Relaxed structures from a DFT study of a C vacancy near the interface of SiO2 on 4H-SiC(11-20)

They can include metastable forms and reference structures, such as a clean host or a free molecule. Learned potentials proposed many of the starting structures, and made any amorphous part.

A periodic cell (C79H4O57Si106, charge -4), relaxed in r2SCAN:
246
Lattice="10.6618 0 0 0 10.0772 0 0.455 0.5969 26.1351" pbc="T T T"
C 8.1 2.115 0.518
Si 2.796 0.149 0.638
C 2.816 2.079 0.589
C 6.424 9.519 0.62
Si 8.126 0.205 0.731
Si 4.566 5.189 0.743
C 4.553 7.077 0.657
C 10.045 7.223 0.734
Si 6.346 7.623 0.681
C 1.072 9.521 0.739
Si 1.013 2.637 0.804
Si 6.325 2.722 0.792
C 0.931 4.531 0.783
C 6.334 4.595 0.825
Si 9.92 5.352 0.808
Si 1.172 7.679 0.903
Si 5.443 0.144 2.181
Si 3.689 2.665 2.22
Si 9.026 2.73 2.172
C 3.68 4.55 2.242
C 7.273 7.106 2.219
C 3.676 9.619 2.18
C 9.02 9.659 2.222
Si 0.139 0.165 2.258
C 5.458 2.036 2.26
C 0.115 2.052 2.267
C 9.026 4.623 2.274
Si 1.906 5.169 2.319
Si 7.249 5.225 2.334
Si 3.711 7.718 2.272
Si 9.052 7.776 2.261
C 1.978 7.034 2.365
C 2.79 2.055 3.745
C 8.13 2.086 3.717
C 1.036 9.61 3.735
C 6.362 9.618 3.71
Si 2.784 0.155 3.776
Si 8.14 0.189 3.788
Si 0.997 2.668 3.835
Si 6.354 2.677 3.804
C 1.016 4.559 3.823
C 6.346 4.57 3.818
Si 4.571 5.205 3.804
Si 9.917 5.218 3.833
C 4.614 7.097 3.768
C 9.915 7.119 3.788
Si 6.372 7.741 3.78
Si 1.042 7.747 3.864
Si 5.441 0.158 5.296
C 0.125 2.061 5.328
C 5.467 2.055 5.317
Si 3.677 2.67 5.328
Si 9.046 2.681 5.302
C 3.685 4.569 5.319
C 9.016 4.577 5.335
Si 7.251 5.215 5.35
C 1.927 7.094 5.342
C 7.243 7.106 5.307
Si 3.67 7.743 5.319
Si 9.03 7.758 5.345
C 3.703 9.612 5.272
C 8.988 9.629 5.294
Si 1.908 5.233 5.36
Si 0.247 10.139 5.561
Si 8.135 0.16 6.841
C 2.8 2.063 6.837
C 8.128 2.064 6.841
C 4.577 7.101 6.845
Si 6.345 7.734 6.845
C 6.342 9.616 6.834
Si 2.55 10.136 6.838
Si 1.018 2.669 6.868
Si 6.356 2.679 6.858
C 1.021 4.577 6.876
C 6.35 4.573 6.869
Si 4.57 5.207 6.857
Si 9.92 5.241 6.865
C 9.894 7.101 6.854
Si 1.023 8.063 6.866
Si 0.24 10.141 8.149
Si 3.673 2.671 8.347
C 5.461 2.058 8.397
C 10.783 2.071 8.415
Si 9.041 2.679 8.384
C 3.687 4.568 8.395
C 9.017 4.576 8.395
Si 1.911 5.236 8.392
Si 7.253 5.215 8.388
C 1.926 7.093 8.417
C 7.239 7.104 8.387
Si 3.664 7.742 8.372
Si 9.03 7.751 8.361
C 3.697 9.611 8.397
C 8.988 9.618 8.389
Si 5.436 10.236 8.37
C 2.783 2.053 9.904
C 8.115 2.062 9.932
Si 0.996 2.678 9.918
Si 6.345 2.681 9.923
C 1.028 4.573 9.95
C 6.356 4.573 9.938
Si 4.576 5.207 9.91
Si 9.922 5.211 9.903
C 4.593 7.095 9.912
C 9.921 7.106 9.92
Si 6.357 7.737 9.902
Si 1.038 7.751 9.896
C 6.347 9.62 9.935
Si 2.772 10.23 9.887
Si 8.134 10.241 9.892
C 1.015 9.621 9.956
Si 3.657 2.673 11.412
Si 9.006 2.688 11.442
Si 7.257 5.208 11.448
C 7.281 7.103 11.448
Si 3.695 7.716 11.414
Si 9.054 7.739 11.435
Si 5.435 10.245 11.442
Si 10.79 10.252 11.44
C 5.438 2.064 11.487
C 10.767 2.075 11.523
C 3.691 4.556 11.466
C 9.031 4.579 11.46
Si 1.924 5.215 11.456
C 1.925 7.103 11.475
C 3.675 9.603 11.472
C 9.009 9.62 11.462
C 2.729 2.03 12.92
C 4.647 7.034 12.909
Si 6.381 7.739 12.937
C 8.077 2.045 13.001
Si 1.01 2.719 13.045
Si 6.324 2.683 13.024
C 6.373 4.568 13.026
Si 4.592 5.158 12.985
Si 9.947 5.23 12.955
C 9.951 7.111 13.01
Si 1.071 7.748 12.996
C 0.994 9.619 13.036
C 6.306 9.628 12.997
Si 2.758 10.225 12.98
Si 8.088 10.223 12.971
C 1.076 4.618 13.056
Si 3.559 2.59 14.426
Si 8.967 2.727 14.432
Si 3.853 7.678 14.392
C 9.031 4.609 14.485
Si 7.279 5.299 14.487
C 2.07 7.205 14.544
C 7.259 7.159 14.504
Si 9.02 7.704 14.514
C 3.719 9.52 14.488
C 8.985 9.557 14.475
Si 10.697 10.212 14.511
C 5.347 2.037 14.567
C 10.71 2.033 14.591
C 3.717 4.497 14.593
Si 1.98 5.323 14.586
Si 5.447 10.218 14.568
H 8.487 9.932 15.376
H 2.878 2.091 15.64
O 0.956 5.061 15.838
O 4.751 7.265 15.751
O 3.054 9.479 15.827
O 5.475 2.696 15.889
O 6.43 5.014 15.87
Si 10.009 5.317 15.901
O 9.689 6.926 15.867
Si 1.775 8.412 15.943
O 0.548 9.472 15.895
O 6.19 9.468 15.851
O 8.439 2.348 15.975
O 0.332 2.429 16.017
Si 4.983 4.284 15.967
Si 6.29 7.82 15.952
Si 9.674 2.819 16.934
O 9.601 4.437 17.23
O 4.361 4.609 17.427
O 6.926 7.49 17.433
O 1.655 7.613 17.351
O 9.653 2.086 18.351
Si 1.728 7.794 18.937
Si 7.158 8.12 18.907
Si 4.558 4.278 18.976
O 8.603 8.875 18.985
O 3.305 8.04 19.229
O 5.86 9.066 19.163
O 3.988 2.82 19.303
O 6.123 4.302 19.362
O 0.63 8.916 19.367
O 3.713 10.437 19.622
O 1.404 6.47 19.828
Si 9.314 2.12 19.919
O 3.763 5.329 19.891
Si 4.406 9.026 19.863
Si 9.832 9.208 20.011
O 7.186 7.074 20.135
O 7.763 2.446 20.193
Si 3.304 1.745 20.262
O 1.71 1.982 20.267
O 9.694 0.666 20.465
O 10.176 3.211 20.738
Si 6.865 3.693 20.668
Si 2.477 5.707 20.786
Si 0.995 2.977 21.328
O 7.733 4.871 21.329
O 1.762 4.397 21.38
O 9.726 8.4 21.393
O 4.591 8.654 21.421
Si 7.165 6.357 21.588
O 3.73 1.77 21.812
O 5.782 3.259 21.756
O 3.015 6.623 22.01
O 5.643 6.361 22.146
Si 4.404 7.377 22.406
Si 5.003 2.211 22.699
O 8.098 7.019 22.716
O 1.019 2.307 22.798
Si 8.985 8.365 22.834
O 5.927 0.94 22.98
O 7.994 9.602 23.097
Si 7.216 0.677 23.944
O 8.087 2.049 23.912
O 4.404 7.898 23.914
O 4.522 2.909 24.044
O 10.042 3.771 24.034
O 10.124 8.278 23.967
Si 0.862 3.144 24.191
O 2.235 4.023 24.323
O 7.603 4.574 24.432
Si 8.65 3.313 24.781
Si 3.632 3.667 25.163
Si 3.96 8.354 25.41
Si 10.301 8.983 25.425
O 6.482 10.466 25.371
O 4.323 5.098 25.528
Si 7.768 5.791 25.538
O 7.449 7.413 25.459
O 0.964 9.955 25.481
O 3.868 9.994 25.468
O 9.136 10.118 25.505
O 0.76 2.461 25.642
H 6.02 2.897 25.745
O 9.382 5.639 25.687
O 2.467 7.749 25.692
H 1.917 5.533 26.055

A periodic cell (C79H4O57Si106, charge -3, net moment 1 μB), relaxed in r2SCAN:
246
Lattice="10.6618 0 0 0 10.0772 0 0.455 0.5969 26.1351" pbc="T T T"
C 8.123 2.101 0.528
Si 2.821 0.135 0.636
C 2.838 2.063 0.592
C 6.449 9.505 0.624
Si 8.152 0.192 0.739
Si 4.586 5.175 0.738
C 4.572 7.064 0.655
C 10.065 7.206 0.741
Si 6.366 7.611 0.677
Si 1.033 2.614 0.807
Si 6.348 2.709 0.79
C 0.947 4.509 0.787
C 6.353 4.581 0.825
Si 9.939 5.335 0.809
C 1.1 9.502 0.76
Si 1.193 7.658 0.901
Si 5.475 0.131 2.18
Si 3.712 2.65 2.213
Si 9.047 2.711 2.173
C 3.7 4.535 2.242
C 7.291 7.093 2.222
C 3.707 9.604 2.179
C 9.046 9.642 2.238
Si 0.165 0.143 2.283
C 0.137 2.031 2.28
C 5.482 2.022 2.263
C 9.044 4.606 2.279
Si 1.923 5.145 2.314
Si 7.268 5.211 2.329
Si 3.73 7.703 2.262
Si 9.071 7.76 2.26
C 1.998 7.01 2.365
C 2.812 2.041 3.746
C 8.156 2.07 3.729
C 6.399 9.608 3.718
Si 2.81 0.14 3.757
Si 8.187 0.173 3.808
Si 1.015 2.635 3.849
Si 6.378 2.665 3.8
C 1.029 4.534 3.826
C 6.363 4.558 3.817
Si 4.591 5.194 3.794
Si 9.931 5.2 3.833
C 4.63 7.088 3.766
C 9.93 7.103 3.796
Si 1.058 7.729 3.847
Si 6.392 7.73 3.775
C 1.072 9.585 3.766
Si 5.477 0.153 5.282
C 5.482 2.049 5.315
Si 3.7 2.676 5.309
Si 9.067 2.655 5.314
C 3.702 4.565 5.314
C 9.026 4.558 5.338
Si 1.922 5.204 5.348
Si 7.259 5.202 5.346
C 1.944 7.065 5.331
C 7.252 7.094 5.31
Si 3.691 7.73 5.305
Si 9.033 7.748 5.341
C 3.74 9.605 5.256
C 9.03 9.611 5.338
C 0.154 2.028 5.364
Si 0.371 10.067 5.702
Si 2.647 0.162 6.739
Si 8.133 0.157 6.844
C 2.819 2.099 6.834
C 8.129 2.059 6.849
C 4.578 7.103 6.841
Si 6.348 7.733 6.839
Si 0.971 7.911 6.784
C 6.342 9.616 6.837
Si 1.023 2.686 6.873
Si 6.36 2.68 6.856
C 1.023 4.583 6.877
C 6.352 4.573 6.87
Si 4.576 5.211 6.852
Si 9.911 5.216 6.867
C 9.879 7.076 6.863
Si 10.784 10.236 8.227
Si 3.652 7.756 8.349
C 3.648 9.633 8.35
C 5.454 2.07 8.396
C 10.771 2.104 8.43
Si 3.676 2.699 8.355
Si 9.018 2.693 8.391
C 3.68 4.592 8.393
C 9.006 4.581 8.402
Si 1.901 5.249 8.385
Si 7.241 5.22 8.391
C 1.894 7.132 8.377
C 7.229 7.109 8.387
Si 9.013 7.747 8.371
C 8.958 9.62 8.411
Si 5.417 10.25 8.355
C 2.772 2.075 9.899
C 8.1 2.072 9.936
Si 0.991 2.708 9.932
Si 6.332 2.695 9.927
C 1.019 4.599 9.946
C 6.342 4.587 9.938
Si 4.565 5.226 9.911
Si 9.907 5.224 9.91
C 4.567 7.117 9.896
C 9.906 7.117 9.923
Si 6.338 7.747 9.898
Si 1.016 7.766 9.888
C 0.986 9.644 9.919
C 6.31 9.631 9.926
Si 2.752 10.253 9.871
Si 8.096 10.252 9.907
Si 3.646 2.692 11.415
Si 8.989 2.703 11.45
C 7.261 7.118 11.442
Si 3.678 7.735 11.407
Si 9.034 7.752 11.44
Si 5.412 10.262 11.44
Si 10.765 10.272 11.436
C 5.423 2.08 11.485
C 10.755 2.096 11.52
C 3.678 4.577 11.462
C 9.017 4.593 11.461
Si 1.911 5.235 11.459
Si 7.241 5.222 11.451
C 1.906 7.125 11.456
C 3.648 9.622 11.45
C 8.986 9.635 11.462
C 2.715 2.049 12.915
C 4.629 7.052 12.898
Si 6.364 7.755 12.937
C 8.063 2.061 13.003
Si 0.997 2.737 13.049
Si 6.31 2.7 13.027
C 6.359 4.585 13.024
Si 4.578 5.175 12.989
Si 9.931 5.246 12.96
C 9.934 7.127 13.007
Si 1.053 7.764 12.991
C 0.975 9.636 13.016
C 6.285 9.644 12.989
Si 2.74 10.245 12.971
Si 8.067 10.239 12.977
C 1.063 4.637 13.052
Si 3.545 2.607 14.427
Si 8.954 2.743 14.439
Si 3.837 7.695 14.386
C 9.017 4.625 14.484
Si 7.264 5.315 14.49
C 2.055 7.222 14.531
C 7.242 7.176 14.5
Si 9.003 7.719 14.517
C 3.701 9.537 14.475
C 8.967 9.573 14.473
Si 10.679 10.229 14.504
C 5.333 2.053 14.564
C 10.699 2.05 14.589
C 3.704 4.513 14.593
Si 1.968 5.341 14.587
Si 5.428 10.234 14.566
H 8.475 9.948 15.377
H 2.861 2.105 15.636
O 4.735 7.281 15.741
O 0.943 5.078 15.833
O 3.036 9.497 15.81
O 6.173 9.484 15.843
O 5.462 2.71 15.882
O 6.415 5.029 15.868
Si 9.995 5.332 15.906
O 9.674 6.941 15.863
Si 1.763 8.424 15.942
O 0.535 9.482 15.878
O 0.324 2.443 16.008
O 8.433 2.36 15.977
Si 4.97 4.298 15.975
Si 6.274 7.836 15.956
Si 9.671 2.828 16.939
O 9.59 4.447 17.228
O 1.652 7.624 17.344
O 4.35 4.615 17.432
O 6.918 7.506 17.427
O 9.669 2.092 18.35
Si 1.736 7.792 18.935
Si 7.16 8.128 18.909
Si 4.557 4.269 18.981
O 8.61 8.873 18.981
O 3.318 8.025 19.215
O 5.862 9.075 19.163
O 4.013 2.798 19.292
O 6.123 4.308 19.358
O 0.638 8.915 19.364
O 3.689 10.421 19.624
O 1.408 6.467 19.822
Si 9.319 2.119 19.919
O 3.752 5.304 19.902
Si 4.406 9.022 19.86
Si 9.839 9.205 20.009
O 7.19 7.078 20.132
O 7.767 2.446 20.175
Si 3.309 1.741 20.259
O 1.72 2.002 20.264
O 9.699 0.663 20.46
O 10.174 3.205 20.75
Si 6.872 3.693 20.659
Si 2.47 5.704 20.793
Si 0.996 2.978 21.334
O 7.742 4.869 21.32
O 1.745 4.407 21.403
O 9.737 8.399 21.393
O 4.595 8.649 21.417
Si 7.175 6.354 21.583
O 3.743 1.764 21.808
O 5.798 3.251 21.753
O 3.019 6.622 22.011
O 5.652 6.354 22.142
Si 4.412 7.369 22.399
Si 5.018 2.202 22.692
O 8.111 7.01 22.715
O 1.032 2.294 22.801
Si 9.001 8.354 22.834
O 5.94 0.93 22.985
O 8.009 9.588 23.112
Si 7.227 0.666 23.946
O 8.106 2.032 23.922
O 4.422 7.885 23.911
O 4.543 2.896 24.045
O 10.062 3.759 24.047
O 10.142 8.268 23.97
Si 0.88 3.126 24.194
O 2.251 4.006 24.332
O 7.621 4.557 24.436
Si 8.669 3.297 24.782
Si 3.652 3.651 25.159
Si 3.978 8.339 25.402
Si 10.322 8.967 25.427
O 6.503 10.458 25.381
O 4.34 5.083 25.531
Si 7.787 5.777 25.534
O 7.47 7.4 25.462
O 0.985 9.94 25.508
O 3.886 9.979 25.468
O 9.163 10.105 25.519
O 0.78 2.44 25.648
H 6.041 2.881 25.747
O 9.399 5.627 25.692
O 2.487 7.731 25.695
H 1.932 5.508 26.058

A periodic cell (C79H4O57Si106, charge -3, net moment 1 μB), relaxed in r2SCAN:
246
Lattice="10.6618 0 0 0 10.0772 0 0.455 0.5969 26.1351" pbc="T T T"
C 8.109 2.115 0.52
Si 2.807 0.151 0.631
C 2.827 2.08 0.588
C 6.432 9.519 0.618
Si 8.132 0.206 0.727
Si 4.574 5.189 0.737
C 4.56 7.077 0.657
C 10.052 7.223 0.735
Si 6.352 7.623 0.676
C 1.082 9.519 0.733
Si 1.023 2.636 0.796
Si 6.334 2.723 0.786
C 0.938 4.53 0.782
C 6.341 4.595 0.822
Si 9.927 5.352 0.803
Si 1.179 7.674 0.898
Si 5.456 0.146 2.176
Si 0.142 0.167 2.236
Si 3.7 2.667 2.211
Si 9.033 2.729 2.163
C 3.689 4.551 2.241
C 7.276 7.107 2.22
C 3.687 9.619 2.18
C 9.025 9.658 2.224
C 5.468 2.036 2.259
C 0.124 2.053 2.267
C 9.032 4.622 2.273
Si 1.913 5.164 2.312
Si 7.255 5.225 2.327
Si 3.718 7.717 2.265
Si 9.056 7.774 2.254
C 1.985 7.03 2.365
C 2.802 2.058 3.744
C 8.142 2.084 3.718
C 1.05 9.605 3.711
C 6.37 9.619 3.717
Si 2.802 0.159 3.762
Si 8.153 0.19 3.786
Si 1.01 2.663 3.832
Si 6.363 2.678 3.798
C 1.022 4.558 3.826
C 6.352 4.571 3.816
Si 4.578 5.21 3.798
Si 9.921 5.214 3.828
C 4.613 7.105 3.772
C 9.919 7.117 3.787
Si 6.376 7.741 3.777
Si 1.047 7.737 3.85
Si 5.452 0.162 5.295
C 0.144 2.034 5.338
C 5.475 2.059 5.316
Si 3.692 2.688 5.314
Si 9.053 2.669 5.303
C 3.69 4.582 5.317
C 9.022 4.567 5.333
Si 7.254 5.21 5.346
C 7.245 7.103 5.306
Si 3.672 7.748 5.321
Si 9.026 7.75 5.337
C 3.699 9.622 5.282
C 9.017 9.625 5.301
Si 1.91 5.237 5.361
C 1.917 7.112 5.356
Si 0.297 10.1 5.466
Si 2.588 0.167 6.821
Si 8.148 0.161 6.841
C 2.82 2.101 6.836
C 8.134 2.061 6.841
C 4.579 7.107 6.844
Si 6.349 7.734 6.844
C 6.352 9.617 6.834
Si 1.028 2.676 6.868
Si 6.362 2.681 6.857
C 1.02 4.579 6.876
C 6.355 4.575 6.869
Si 4.576 5.215 6.856
Si 9.915 5.223 6.865
C 9.872 7.082 6.856
Si 0.93 8.011 6.857
Si 0.261 10.119 8.256
C 10.798 2.05 8.409
C 5.466 2.063 8.398
Si 3.685 2.691 8.358
Si 9.044 2.67 8.384
C 3.689 4.584 8.396
C 9.022 4.567 8.398
Si 1.908 5.244 8.389
Si 7.254 5.211 8.392
C 1.908 7.119 8.396
C 7.238 7.102 8.388
Si 3.661 7.748 8.365
Si 9.022 7.742 8.37
C 3.678 9.623 8.376
C 9.007 9.617 8.389
Si 5.438 10.242 8.366
C 2.791 2.058 9.904
C 8.122 2.062 9.932
Si 1.007 2.679 9.923
Si 6.35 2.684 9.928
C 1.03 4.576 9.946
C 6.358 4.575 9.939
Si 4.579 5.215 9.915
Si 9.922 5.21 9.909
C 4.585 7.104 9.905
C 9.921 7.105 9.923
Si 1.038 7.745 9.91
Si 6.355 7.737 9.904
C 6.345 9.622 9.928
Si 2.782 10.236 9.898
Si 8.136 10.243 9.897
C 1.022 9.619 9.984
Si 3.664 2.677 11.419
Si 9.008 2.69 11.45
C 7.279 7.105 11.447
Si 3.697 7.718 11.419
Si 9.053 7.739 11.443
Si 5.441 10.248 11.447
C 5.444 2.066 11.488
C 10.773 2.08 11.522
C 3.695 4.561 11.466
C 9.034 4.58 11.461
Si 1.927 5.213 11.463
Si 7.258 5.209 11.453
C 1.927 7.102 11.474
C 3.68 9.606 11.469
C 9.009 9.622 11.464
Si 10.788 10.256 11.465
C 2.734 2.034 12.92
C 4.648 7.036 12.908
Si 6.383 7.741 12.943
C 8.082 2.047 13.003
Si 6.329 2.686 13.03
C 6.377 4.571 13.027
Si 4.595 5.16 12.992
Si 9.949 5.231 12.961
C 9.952 7.113 13.011
Si 1.072 7.747 13.003
C 0.997 9.621 13.041
C 6.308 9.63 12.997
Si 2.762 10.229 12.985
Si 8.089 10.225 12.979
Si 1.015 2.722 13.053
C 1.079 4.62 13.058
Si 3.563 2.592 14.432
Si 8.971 2.729 14.438
Si 3.855 7.68 14.395
C 9.034 4.611 14.486
Si 7.282 5.301 14.492
C 2.073 7.206 14.543
C 7.261 7.161 14.505
Si 9.021 7.705 14.52
C 3.722 9.521 14.488
C 8.987 9.559 14.478
Si 10.699 10.214 14.522
C 5.352 2.039 14.569
C 10.715 2.036 14.595
C 3.721 4.498 14.595
Si 1.985 5.325 14.592
Si 5.449 10.22 14.573
H 8.489 9.932 15.379
H 2.878 2.09 15.64
O 4.754 7.265 15.749
O 0.959 5.061 15.838
O 3.055 9.481 15.822
O 5.476 2.697 15.889
O 6.433 5.014 15.87
Si 10.012 5.318 15.908
O 9.693 6.927 15.866
O 0.551 9.471 15.898
O 6.194 9.469 15.85
O 8.443 2.348 15.975
O 0.335 2.432 16.015
Si 4.986 4.286 15.976
Si 6.293 7.82 15.959
Si 1.778 8.411 15.951
Si 9.677 2.817 16.94
O 9.602 4.436 17.23
O 4.362 4.612 17.43
O 6.933 7.488 17.433
O 1.662 7.608 17.352
O 9.661 2.082 18.352
Si 1.734 7.791 18.941
Si 7.165 8.118 18.91
Si 4.561 4.278 18.981
O 8.609 8.872 18.983
O 3.31 8.039 19.229
O 5.865 9.061 19.161
O 3.986 2.822 19.302
O 6.128 4.3 19.358
O 0.635 8.914 19.364
O 3.723 10.437 19.619
O 1.409 6.467 19.83
Si 9.319 2.116 19.922
O 3.77 5.332 19.896
Si 4.412 9.025 19.863
Si 9.838 9.206 20.01
O 7.194 7.071 20.137
O 7.768 2.442 20.19
Si 3.306 1.743 20.26
O 1.712 1.976 20.266
O 9.699 0.662 20.466
O 10.179 3.208 20.74
Si 6.871 3.69 20.664
Si 2.481 5.705 20.79
Si 1 2.973 21.325
O 7.738 4.866 21.331
O 1.769 4.392 21.384
O 9.731 8.397 21.392
O 4.597 8.652 21.421
Si 7.172 6.352 21.589
O 3.731 1.768 21.812
O 5.787 3.256 21.752
O 3.019 6.62 22.016
O 5.65 6.357 22.15
Si 4.41 7.373 22.402
Si 5.007 2.208 22.692
O 8.105 7.012 22.722
O 1.024 2.303 22.799
Si 8.991 8.359 22.83
O 5.928 0.935 22.98
O 8.001 9.595 23.106
Si 7.217 0.673 23.938
O 8.093 2.042 23.916
O 4.414 7.893 23.914
O 4.532 2.905 24.044
O 10.05 3.771 24.04
O 10.132 8.275 23.967
Si 0.868 3.14 24.186
O 2.24 4.021 24.327
O 7.608 4.57 24.433
Si 8.656 3.309 24.774
Si 3.641 3.666 25.153
Si 3.968 8.351 25.403
Si 10.31 8.98 25.418
O 6.489 10.467 25.373
O 4.33 5.097 25.529
Si 7.775 5.79 25.53
O 7.456 7.414 25.461
O 0.977 9.949 25.484
O 3.878 9.991 25.469
O 9.151 10.118 25.511
O 0.768 2.457 25.642
H 6.027 2.893 25.744
O 9.387 5.641 25.686
O 2.477 7.745 25.696
H 1.924 5.531 26.054

A periodic cell (C79H4O57Si106, charge -3, net moment 1 μB), relaxed in r2SCAN:
246
Lattice="10.6618 0 0 0 10.0772 0 0.455 0.5969 26.1351" pbc="T T T"
C 8.095 2.108 0.521
Si 2.791 0.143 0.637
C 2.813 2.071 0.591
C 6.415 9.512 0.619
Si 8.117 0.2 0.727
Si 4.562 5.181 0.739
C 4.548 7.07 0.657
C 10.041 7.216 0.733
Si 6.34 7.617 0.676
C 1.069 9.511 0.744
Si 1.009 2.627 0.798
Si 6.32 2.715 0.789
C 0.926 4.521 0.782
C 6.33 4.588 0.824
Si 9.915 5.345 0.802
Si 1.168 7.667 0.893
Si 5.434 0.138 2.178
Si 3.685 2.657 2.215
Si 9.019 2.724 2.164
C 3.677 4.541 2.244
C 7.269 7.1 2.218
C 3.666 9.609 2.187
C 9.01 9.652 2.223
Si 0.129 0.159 2.251
C 0.109 2.044 2.269
C 5.453 2.029 2.262
C 9.022 4.617 2.273
Si 1.902 5.155 2.311
Si 7.245 5.218 2.328
Si 3.709 7.707 2.266
Si 9.046 7.768 2.252
C 1.974 7.022 2.358
C 2.786 2.045 3.747
C 8.126 2.084 3.721
C 1.025 9.602 3.744
C 6.349 9.612 3.713
Si 2.781 0.148 3.776
Si 8.122 0.188 3.775
Si 0.995 2.652 3.832
Si 6.347 2.673 3.802
C 1.011 4.544 3.822
C 6.344 4.564 3.818
Si 4.569 5.192 3.801
Si 9.913 5.211 3.826
C 4.615 7.087 3.767
C 9.913 7.113 3.785
Si 1.04 7.731 3.844
Si 6.372 7.732 3.775
Si 5.437 0.157 5.298
C 0.124 2.033 5.342
C 5.461 2.051 5.322
Si 3.668 2.653 5.327
Si 9.039 2.678 5.305
C 3.683 4.554 5.323
C 9.019 4.578 5.338
Si 1.91 5.214 5.35
Si 7.248 5.209 5.347
C 1.939 7.074 5.317
C 7.245 7.1 5.307
Si 3.682 7.732 5.309
Si 9.026 7.75 5.337
C 3.691 9.605 5.284
C 8.964 9.624 5.286
Si 0.172 10.106 5.502
Si 8.128 0.165 6.842
C 2.78 2.031 6.844
C 8.125 2.067 6.845
C 4.579 7.1 6.843
C 9.924 7.13 6.849
Si 6.349 7.733 6.844
Si 1.088 8.035 6.783
C 6.341 9.616 6.837
Si 1.013 2.673 6.872
Si 6.351 2.682 6.86
C 1.023 4.578 6.872
C 6.351 4.575 6.87
Si 4.571 5.205 6.856
Si 9.928 5.251 6.862
Si 2.6 10.088 6.896
Si 0.225 10.248 8.218
C 5.458 2.064 8.399
C 10.775 2.106 8.43
Si 3.666 2.668 8.354
Si 9.026 2.7 8.387
C 3.684 4.57 8.393
C 9.019 4.593 8.392
Si 1.909 5.245 8.387
Si 7.253 5.223 8.389
C 1.922 7.118 8.395
C 7.251 7.113 8.382
Si 3.676 7.738 8.376
Si 9.043 7.758 8.361
C 3.716 9.61 8.418
C 9.011 9.632 8.383
Si 5.45 10.243 8.379
C 2.783 2.059 9.91
C 8.116 2.072 9.932
Si 1.003 2.7 9.935
Si 6.344 2.689 9.928
C 1.031 4.59 9.949
C 6.359 4.58 9.937
Si 4.58 5.209 9.913
Si 9.922 5.223 9.908
C 4.598 7.096 9.909
C 9.925 7.116 9.919
Si 6.366 7.74 9.903
Si 1.04 7.757 9.895
C 1.015 9.634 9.945
C 6.358 9.627 9.934
Si 2.782 10.237 9.904
Si 8.142 10.251 9.898
Si 3.662 2.681 11.421
Si 9.007 2.698 11.448
C 7.285 7.111 11.447
Si 3.703 7.722 11.417
Si 9.058 7.747 11.44
Si 5.443 10.254 11.447
Si 10.792 10.262 11.449
C 5.441 2.072 11.488
C 10.772 2.087 11.524
C 3.694 4.565 11.466
C 9.035 4.588 11.459
Si 1.929 5.226 11.461
Si 7.259 5.215 11.452
C 1.929 7.115 11.466
C 3.681 9.61 11.474
C 9.014 9.63 11.461
C 2.734 2.039 12.923
C 4.652 7.041 12.908
Si 6.386 7.746 12.941
C 8.082 2.054 13.001
Si 6.329 2.692 13.029
C 6.378 4.576 13.025
Si 4.597 5.165 12.991
Si 9.951 5.239 12.959
C 9.956 7.12 13.008
Si 1.076 7.756 12.998
C 1 9.628 13.029
C 6.311 9.636 12.997
Si 2.765 10.234 12.988
Si 8.092 10.232 12.976
Si 1.016 2.729 13.053
C 1.081 4.629 13.055
Si 3.564 2.598 14.433
Si 8.972 2.736 14.436
Si 3.858 7.686 14.394
C 9.036 4.617 14.483
Si 7.284 5.306 14.49
C 2.075 7.213 14.54
C 7.264 7.167 14.504
Si 9.024 7.711 14.517
C 3.724 9.527 14.491
C 8.99 9.565 14.474
Si 10.701 10.221 14.512
C 5.354 2.045 14.569
C 10.715 2.042 14.593
C 3.723 4.504 14.594
Si 1.987 5.332 14.59
Si 5.452 10.226 14.574
H 8.493 9.939 15.376
H 2.88 2.096 15.643
O 4.757 7.269 15.747
O 0.961 5.066 15.836
O 3.061 9.482 15.828
O 5.477 2.703 15.889
O 6.435 5.02 15.868
Si 10.014 5.323 15.906
O 9.696 6.933 15.863
Si 1.78 8.416 15.949
O 0.557 9.478 15.887
O 6.197 9.473 15.85
O 0.334 2.435 16.015
O 8.443 2.355 15.973
Si 4.987 4.293 15.975
Si 6.295 7.824 15.958
Si 9.677 2.822 16.938
O 9.603 4.441 17.228
O 1.654 7.614 17.35
O 4.362 4.619 17.428
O 6.933 7.489 17.431
O 9.658 2.086 18.35
Si 1.727 7.795 18.939
Si 7.161 8.118 18.91
Si 4.554 4.282 18.98
O 8.604 8.874 18.983
O 3.303 8.046 19.226
O 5.86 9.059 19.161
O 3.972 2.829 19.3
O 6.119 4.298 19.361
O 0.629 8.917 19.364
O 3.725 10.443 19.619
O 1.403 6.47 19.828
Si 9.313 2.119 19.919
O 3.764 5.339 19.892
Si 4.407 9.027 19.862
Si 9.832 9.208 20.01
O 7.192 7.07 20.136
O 7.761 2.442 20.187
Si 3.298 1.746 20.258
O 1.704 1.973 20.265
O 9.693 0.665 20.466
O 10.172 3.211 20.738
Si 6.864 3.688 20.665
Si 2.474 5.706 20.788
Si 0.992 2.973 21.323
O 7.731 4.864 21.331
O 1.764 4.391 21.378
O 9.724 8.4 21.392
O 4.589 8.652 21.42
Si 7.167 6.351 21.587
O 3.721 1.774 21.811
O 5.783 3.251 21.755
O 3.012 6.619 22.016
O 5.644 6.358 22.147
Si 4.403 7.373 22.401
Si 4.997 2.206 22.693
O 8.1 7.009 22.72
O 1.013 2.303 22.796
Si 8.983 8.357 22.829
O 5.915 0.93 22.98
O 7.987 9.59 23.105
Si 7.203 0.667 23.939
O 8.079 2.036 23.919
O 4.407 7.893 23.913
O 4.523 2.901 24.046
O 10.036 3.764 24.041
O 10.123 8.274 23.966
Si 0.856 3.135 24.187
O 2.228 4.015 24.329
O 7.595 4.564 24.434
Si 8.642 3.303 24.775
Si 3.629 3.659 25.156
Si 3.958 8.346 25.402
Si 10.295 8.975 25.421
O 6.474 10.46 25.373
O 4.317 5.089 25.532
Si 7.762 5.784 25.531
O 7.444 7.407 25.461
O 0.958 9.949 25.495
O 3.865 9.986 25.474
O 9.132 10.109 25.511
O 0.755 2.451 25.642
H 6.013 2.886 25.747
O 9.375 5.634 25.687
O 2.464 7.741 25.688
H 1.911 5.521 26.053
